Relaxed structures from a DFT study of NO adsorbed on bare CoSi2(111), ending in a Si-Co-Si trilayer

They can include metastable forms and reference structures, such as a clean host or a free molecule. Learned potentials proposed many of the starting structures, and made any amorphous part.

A slab (Co27NOSi54), relaxed in r2SCAN+rVV10 with the first 27 atoms held:
83
Lattice="11.2586 0 0 -5.6293 9.7502 0 0 0 25" pbc="T T F"
Si 0 0 5
Si 3.753 0 5
Si 7.506 0 5
Si -1.876 3.25 5
Si 1.876 3.25 5
Si 5.629 3.25 5
Si -3.753 6.5 5
Si 0 6.5 5
Si 3.753 6.5 5
Co 0 2.167 5.766
Co 3.753 2.167 5.766
Co 7.506 2.167 5.766
Co -1.876 5.417 5.766
Co 1.876 5.417 5.766
Co 5.629 5.417 5.766
Co -3.753 8.667 5.766
Co 0 8.667 5.766
Co 3.753 8.667 5.766
Si 1.876 1.083 6.532
Si 5.629 1.083 6.532
Si 9.382 1.083 6.532
Si 0 4.333 6.532
Si 3.753 4.333 6.532
Si 7.506 4.333 6.532
Si -1.876 7.583 6.532
Si 1.876 7.583 6.532
Si 5.629 7.583 6.532
Si 3.695 2.13 8.014
Si 7.569 2.13 8.025
Si 0.023 2.154 8.041
Si 1.807 5.456 8.014
Si 5.632 5.485 8.014
Si -3.73 8.653 8.035
Si 3.775 8.652 8.041
Si -1.871 5.417 8.059
Si 0.003 8.662 8.059
Co 3.661 4.386 8.747
Co 1.893 1.055 8.87
Co 5.656 1.113 8.903
Co 9.418 1.062 8.878
Co 0.001 4.326 8.852
Co 7.493 4.295 8.903
Co -1.861 7.574 8.885
Co 1.883 7.585 8.852
Co 5.662 7.583 8.87
Si 5.507 3.32 9.144
Si -1.824 3.229 9.631
Si 1.878 3.236 9.613
Si 3.766 6.505 9.613
Si 1.921 9.715 9.632
Si -3.722 6.497 9.683
Si 0.022 6.487 9.673
Si -5.59 9.727 9.69
Si -1.859 9.725 9.683
Si 3.805 4.303 10.995
Si 5.707 0.875 11.185
Si 1.919 1.023 11.155
Si 9.492 1.02 11.176
Si 0.089 4.288 11.154
Si 7.725 4.37 11.185
Si 1.96 7.529 11.154
Si -1.85 7.568 11.204
Si 5.702 7.576 11.155
Co 5.872 3.11 11.272
Co -1.789 3.193 11.94
Co 2.03 3.206 11.913
Co 3.868 6.389 11.913
Co 1.969 9.703 11.941
Co 3.827 0.027 12.026
Co 7.519 6.422 12.026
Co 0.066 6.462 11.966
Co -5.548 9.703 12.012
Si 7.575 2.126 12.6
Si 0.109 2.167 12.607
Si 3.993 2.269 12.562
Si 5.66 5.156 12.562
Si -1.777 5.382 12.645
Si 1.938 5.381 12.588
Si 0.08 8.598 12.645
Si 3.807 8.571 12.607
Si -3.654 8.609 12.669
N 5.456 3.35 13.14
O 6.527 2.731 13.859

A slab (Co27NOSi54), relaxed in r2SCAN+rVV10 with the first 27 atoms held:
83
Lattice="11.2586 0 0 -5.6293 9.7502 0 0 0 25" pbc="T T F"
Si 0 0 5
Si 3.753 0 5
Si 7.506 0 5
Si -1.876 3.25 5
Si 1.876 3.25 5
Si 5.629 3.25 5
Si -3.753 6.5 5
Si 0 6.5 5
Si 3.753 6.5 5
Co 0 2.167 5.766
Co 3.753 2.167 5.766
Co 7.506 2.167 5.766
Co -1.876 5.417 5.766
Co 1.876 5.417 5.766
Co 5.629 5.417 5.766
Co -3.753 8.667 5.766
Co 0 8.667 5.766
Co 3.753 8.667 5.766
Si 1.876 1.083 6.532
Si 5.629 1.083 6.532
Si 9.382 1.083 6.532
Si 0 4.333 6.532
Si 3.753 4.333 6.532
Si 7.506 4.333 6.532
Si -1.876 7.583 6.532
Si 1.876 7.583 6.532
Si 5.629 7.583 6.532
Si 0.041 2.188 8.023
Si 7.501 2.213 8.027
Si 1.876 5.345 8.038
Si -1.909 5.422 8.049
Si 5.609 5.419 8.037
Si -0.04 8.646 8.034
Si 3.819 8.64 8.012
Si -3.766 8.684 8.044
Si 3.773 2.162 8.064
Co 9.431 1.118 8.776
Co -0.023 4.324 8.843
Co 1.895 7.515 8.772
Co 1.877 1.099 8.859
Co 3.753 4.325 8.888
Co 7.47 4.341 8.878
Co -1.897 7.592 8.895
Co 5.633 7.579 8.864
Co 5.676 1.06 8.966
Si 1.972 9.689 9.214
Si -0.004 0.01 9.626
Si 9.358 3.269 9.618
Si 0.005 6.483 9.55
Si 3.702 0.012 9.666
Si 1.856 3.263 9.671
Si 5.602 3.282 9.708
Si 3.747 6.501 9.657
Si 7.472 6.502 9.688
Si 9.354 1.152 11.033
Si -0.091 4.362 11.139
Si 1.796 7.614 11.063
Si 5.587 7.602 11.149
Si 1.775 1.114 11.166
Si 5.352 1.233 11.233
Si 3.712 4.397 11.202
Si 7.421 4.385 11.163
Si -2.023 7.626 11.201
Co 7.249 0.147 11.343
Co -0.085 6.582 11.83
Co 11.104 0.032 11.932
Co 9.267 3.239 11.935
Co 3.63 0.034 11.983
Co 1.789 3.312 11.965
Co 7.41 6.514 12.01
Co 3.636 6.651 11.982
Co 5.593 3.288 12.073
Si 1.778 5.477 12.547
Si -0.044 8.753 12.545
Si -0.066 2.208 12.598
Si -1.917 5.433 12.566
Si -3.887 8.733 12.641
Si 3.484 8.877 12.558
Si 7.464 2.056 12.686
Si 3.613 2.228 12.693
Si 5.474 5.483 12.665
N 7.682 0.199 13.211
O 0.973 9.264 13.865

A slab (Co27NOSi54), relaxed in r2SCAN+rVV10 with the first 27 atoms held:
83
Lattice="11.2586 0 0 -5.6293 9.7502 0 0 0 25" pbc="T T F"
Si 0 0 5
Si 3.753 0 5
Si 7.506 0 5
Si -1.876 3.25 5
Si 1.876 3.25 5
Si 5.629 3.25 5
Si -3.753 6.5 5
Si 0 6.5 5
Si 3.753 6.5 5
Co 0 2.167 5.766
Co 3.753 2.167 5.766
Co 7.506 2.167 5.766
Co -1.876 5.417 5.766
Co 1.876 5.417 5.766
Co 5.629 5.417 5.766
Co -3.753 8.667 5.766
Co 0 8.667 5.766
Co 3.753 8.667 5.766
Si 1.876 1.083 6.532
Si 5.629 1.083 6.532
Si 9.382 1.083 6.532
Si 0 4.333 6.532
Si 3.753 4.333 6.532
Si 7.506 4.333 6.532
Si -1.876 7.583 6.532
Si 1.876 7.583 6.532
Si 5.629 7.583 6.532
Si 7.499 2.147 8.041
Si 0.001 2.162 8.038
Si 3.756 2.161 8.039
Si -1.87 5.412 8.048
Si 1.881 5.417 8.039
Si 5.626 5.401 8.041
Si -3.742 8.677 8.042
Si 0.017 8.679 8.042
Si 3.753 8.665 8.037
Co 9.381 1.076 8.838
Co 0.008 4.328 8.84
Co 3.759 4.329 8.848
Co 7.497 4.31 8.846
Co -1.856 7.601 8.841
Co 1.883 7.587 8.844
Co 5.635 7.577 8.824
Co 1.881 1.081 8.852
Co 5.623 1.081 8.861
Si -3.742 6.495 9.53
Si -1.868 3.236 9.624
Si 1.884 3.244 9.635
Si 0.015 6.496 9.634
Si 3.76 6.494 9.616
Si 5.628 9.744 9.61
Si 7.503 0.002 9.654
Si 5.622 3.242 9.659
Si -1.88 9.748 9.665
Si 1.877 1.091 11.144
Si 9.387 1.065 11.133
Si 0.037 4.313 11.119
Si 3.737 4.326 11.133
Si 7.509 4.28 11.141
Si -1.836 7.573 11.148
Si 1.895 7.59 11.139
Si 5.661 7.571 11.089
Si 5.601 1.098 11.161
Co -3.657 6.442 11.846
Co 1.887 3.243 11.939
Co 9.391 3.222 11.916
Co 0.036 6.505 11.934
Co 3.799 6.508 11.91
Co 5.629 9.709 11.898
Co 7.481 0.015 11.952
Co 5.631 3.293 11.985
Co -1.91 9.716 11.986
Si -1.748 5.345 12.531
Si 0.001 2.138 12.585
Si 3.754 2.15 12.61
Si 7.514 2.161 12.602
Si 1.902 5.42 12.588
Si 0.01 8.667 12.601
Si 3.711 8.678 12.57
Si 5.58 5.44 12.737
Si -3.792 8.66 12.665
N 6.915 6.415 13.531
O -4.354 7.676 14.052

A slab (Co27NOSi54), relaxed in rev-vdW-DF2 with the first 27 atoms held:
83
Lattice="11.3464 0 0 -5.6732 9.8263 0 0 0 25.195" pbc="T T F"
Si 0 0 5.039
Si 3.782 0 5.039
Si 7.564 0 5.039
Si -1.891 3.275 5.039
Si 1.891 3.275 5.039
Si 5.673 3.275 5.039
Si -3.782 6.551 5.039
Si 0 6.551 5.039
Si 3.782 6.551 5.039
Co 0 2.184 5.811
Co 3.782 2.184 5.811
Co 7.565 2.184 5.811
Co -1.891 5.459 5.811
Co 1.891 5.459 5.811
Co 5.673 5.459 5.811
Co -3.782 8.735 5.811
Co 0 8.735 5.811
Co 3.782 8.735 5.811
Si 1.891 1.091 6.583
Si 5.673 1.091 6.583
Si 9.455 1.091 6.583
Si 0 4.367 6.583
Si 3.782 4.367 6.583
Si 7.564 4.367 6.583
Si -1.891 7.642 6.583
Si 1.891 7.642 6.583
Si 5.673 7.642 6.583
Si 3.727 2.148 8.079
Si 7.628 2.146 8.092
Si 0.023 2.174 8.103
Si -1.881 5.463 8.12
Si 1.822 5.499 8.077
Si 5.676 5.524 8.079
Si -3.761 8.722 8.098
Si 0.001 8.724 8.12
Si 3.802 8.719 8.103
Co 3.688 4.421 8.822
Co 1.907 1.066 8.94
Co 9.493 1.07 8.946
Co 0 4.362 8.926
Co 1.895 7.645 8.926
Co 5.704 7.641 8.94
Co 5.699 1.112 8.966
Co 7.56 4.334 8.966
Co -1.877 7.635 8.96
Si 5.557 3.343 9.238
Si -1.84 3.253 9.72
Si 1.891 3.263 9.702
Si 3.793 6.556 9.702
Si 1.936 9.793 9.72
Si -3.754 6.548 9.768
Si 0.02 6.539 9.764
Si -5.634 9.803 9.774
Si -1.875 9.803 9.768
Si 3.838 4.335 11.097
Si 1.925 1.034 11.244
Si 0.084 4.32 11.249
Si 1.973 7.593 11.249
Si 5.74 7.642 11.244
Si 5.745 0.89 11.273
Si 9.567 1.027 11.258
Si 7.774 4.406 11.273
Si -1.875 7.633 11.3
Co 5.916 3.135 11.383
Co -1.813 3.216 12.047
Co 2.04 3.234 12.018
Co 3.892 6.442 12.019
Co 1.981 9.788 12.047
Co 3.849 0.036 12.129
Co 0.058 6.517 12.072
Co 7.567 6.474 12.129
Co -5.594 9.78 12.115
Si 7.633 2.143 12.744
Si 0.104 2.186 12.748
Si 4.005 2.288 12.717
Si 5.693 5.213 12.717
Si 1.946 5.427 12.724
Si 3.832 8.643 12.748
Si -1.801 5.425 12.776
Si -3.689 8.68 12.808
Si 0.074 8.673 12.777
N 5.491 3.38 13.259
O 6.561 2.763 14.001

A slab (Co27NOSi54), relaxed in vdW-DF2 with the first 27 atoms held:
83
Lattice="11.6053 0 0 -5.8027 10.0505 0 0 0 25.77" pbc="T T F"
Si 0 0 5.154
Si 3.869 0 5.154
Si 7.737 0 5.154
Si -1.934 3.35 5.154
Si 1.934 3.35 5.154
Si 5.802 3.35 5.154
Si -3.869 6.7 5.154
Si 0 6.7 5.154
Si 3.869 6.7 5.154
Co 0 2.234 5.944
Co 3.869 2.234 5.944
Co 7.737 2.234 5.944
Co -1.934 5.584 5.944
Co 1.934 5.584 5.944
Co 5.802 5.584 5.944
Co -3.869 8.934 5.944
Co 0 8.934 5.944
Co 3.869 8.934 5.944
Si 1.934 1.116 6.733
Si 5.802 1.116 6.733
Si 9.671 1.116 6.733
Si 0 4.466 6.733
Si 3.869 4.466 6.733
Si 7.737 4.466 6.733
Si -1.934 7.817 6.733
Si 1.934 7.817 6.733
Si 5.802 7.817 6.733
Si 0.027 2.226 8.28
Si 3.828 2.205 8.263
Si 7.804 2.194 8.27
Si -1.919 5.591 8.302
Si 1.861 5.626 8.255
Si 5.806 5.632 8.263
Si -3.849 8.922 8.275
Si 0.001 8.917 8.302
Si 3.888 8.914 8.28
Co 3.767 4.525 9.035
Co 1.961 1.096 9.144
Co 9.714 1.092 9.147
Co -0.002 4.461 9.141
Co 1.938 7.822 9.141
Co 5.834 7.804 9.144
Co 5.837 1.132 9.173
Co 7.741 4.429 9.173
Co -1.924 7.811 9.177
Si 5.676 3.423 9.483
Si -1.884 3.326 9.971
Si 1.936 3.341 9.953
Si -3.84 6.69 10.017
Si 0.021 6.688 10.003
Si 3.877 6.703 9.953
Si -5.756 10.023 10.008
Si -1.911 10.03 10.018
Si 1.979 10.019 9.971
Si 3.928 4.432 11.372
Si 5.872 0.916 11.549
Si 9.804 1.04 11.505
Si 1.956 1.058 11.497
Si 0.082 4.408 11.529
Si 7.945 4.507 11.549
Si 2.026 7.776 11.529
Si 5.864 7.827 11.497
Si -1.937 7.818 11.583
Co 6.061 3.201 11.664
Co 2.095 3.313 12.32
Co 3.981 6.579 12.32
Co 3.934 0.057 12.427
Co -1.877 3.279 12.352
Co 7.72 6.615 12.427
Co 0.048 6.672 12.355
Co -5.714 9.999 12.39
Co 2.024 10.036 12.352
Si 0.096 2.237 13.079
Si 4.073 2.355 13.134
Si 5.799 5.345 13.134
Si -1.856 5.546 13.098
Si 1.968 5.564 13.057
Si 3.913 8.848 13.079
Si -3.77 8.877 13.142
Si 0.071 8.885 13.099
Si 7.844 2.171 13.177
N 5.591 3.472 13.569
O 6.698 2.833 14.354

A slab (Co27NOSi54), relaxed in RPBE with the first 27 atoms held:
83
Lattice="11.4353 0 0 -5.7177 9.9033 0 0 0 25.3925" pbc="T T F"
Si 0 0 5.079
Si 3.812 0 5.079
Si 7.624 0 5.079
Si -1.905 3.301 5.079
Si 1.905 3.301 5.079
Si 5.717 3.301 5.079
Si -3.812 6.602 5.079
Si 0 6.602 5.079
Si 3.812 6.602 5.079
Co 0 2.201 5.856
Co 3.812 2.201 5.856
Co 7.624 2.201 5.856
Co -1.906 5.502 5.856
Co 1.905 5.502 5.856
Co 5.717 5.502 5.856
Co -3.812 8.803 5.856
Co 0 8.803 5.856
Co 3.812 8.803 5.856
Si 1.905 1.1 6.635
Si 5.717 1.1 6.635
Si 9.529 1.1 6.635
Si 0 4.401 6.635
Si 3.812 4.401 6.635
Si 7.624 4.401 6.635
Si -1.906 7.702 6.635
Si 1.905 7.702 6.635
Si 5.717 7.702 6.635
Si 3.754 2.165 8.141
Si 1.833 5.544 8.139
Si 5.72 5.569 8.141
Si 0.023 2.189 8.166
Si 7.688 2.163 8.153
Si -1.898 5.504 8.183
Si -3.789 8.79 8.159
Si 0.002 8.795 8.183
Si 3.833 8.789 8.165
Co 3.712 4.458 8.888
Co 1.921 1.072 9.011
Co 5.744 1.124 9.038
Co 9.568 1.078 9.019
Co 0 4.394 8.994
Co 7.616 4.367 9.038
Co -1.891 7.694 9.028
Co 1.912 7.706 8.994
Co 5.75 7.703 9.011
Si 5.595 3.372 9.292
Si -1.854 3.279 9.79
Si 1.906 3.286 9.771
Si -3.782 6.599 9.84
Si 0.022 6.589 9.827
Si 3.824 6.609 9.772
Si -1.889 9.878 9.84
Si 1.951 9.869 9.79
Si -5.678 9.88 9.851
Si 3.871 4.367 11.175
Si 1.942 1.039 11.332
Si 0.089 4.353 11.334
Si 1.992 7.649 11.334
Si 5.789 7.701 11.332
Si 5.794 0.891 11.36
Si 9.641 1.035 11.352
Si 7.843 4.44 11.36
Si -1.884 7.69 11.385
Co 5.962 3.159 11.456
Co -1.822 3.242 12.137
Co 2.063 3.255 12.108
Co 3.93 6.489 12.108
Co 1.999 9.859 12.137
Co 3.881 0.033 12.22
Co 7.629 6.525 12.22
Co 0.063 6.565 12.153
Co -5.638 9.857 12.214
Si 0.11 2.204 12.816
Si 7.682 2.167 12.798
Si 4.062 2.309 12.762
Si 5.749 5.23 12.762
Si -1.81 5.47 12.845
Si 1.965 5.468 12.787
Si 0.075 8.736 12.845
Si 3.863 8.705 12.817
Si -3.713 8.745 12.878
N 5.551 3.397 13.364
O 6.628 2.775 14.098
